Relaxed structures: MgCl2 on GaTe

In the stack, the two sheets are strained by up to about 3% to share a cell.

The stack (Cl8Ga6Mg4Te6), relaxed in r2SCAN+rVV10:
24
Lattice="7.1413 0 0 -3.5706 6.1845 0 0 0 25.2987" pbc="T T F"
Te 5.95 2.058 7.016
Te 2.38 4.12 7.015
Te -1.192 6.181 7.015
Ga 3.569 2.058 8.253
Ga 0 4.12 8.253
Ga 3.57 6.182 8.257
Ga 3.569 2.059 10.689
Ga 0 4.12 10.684
Ga 3.57 6.181 10.694
Te -1.189 2.067 11.922
Te 2.374 4.118 11.931
Te -1.188 6.174 11.928
Cl 2.094 1.21 15.541
Cl 5.663 1.191 15.549
Cl 0.308 4.292 15.528
Cl 3.889 4.294 15.535
Mg 0.312 0.179 16.929
Mg 3.882 0.179 16.929
Mg -1.473 3.272 16.928
Mg 2.097 3.272 16.928
Cl 0.309 2.233 18.316
Cl 3.88 2.232 18.316
Cl -1.475 5.325 18.316
Cl 2.095 5.322 18.316
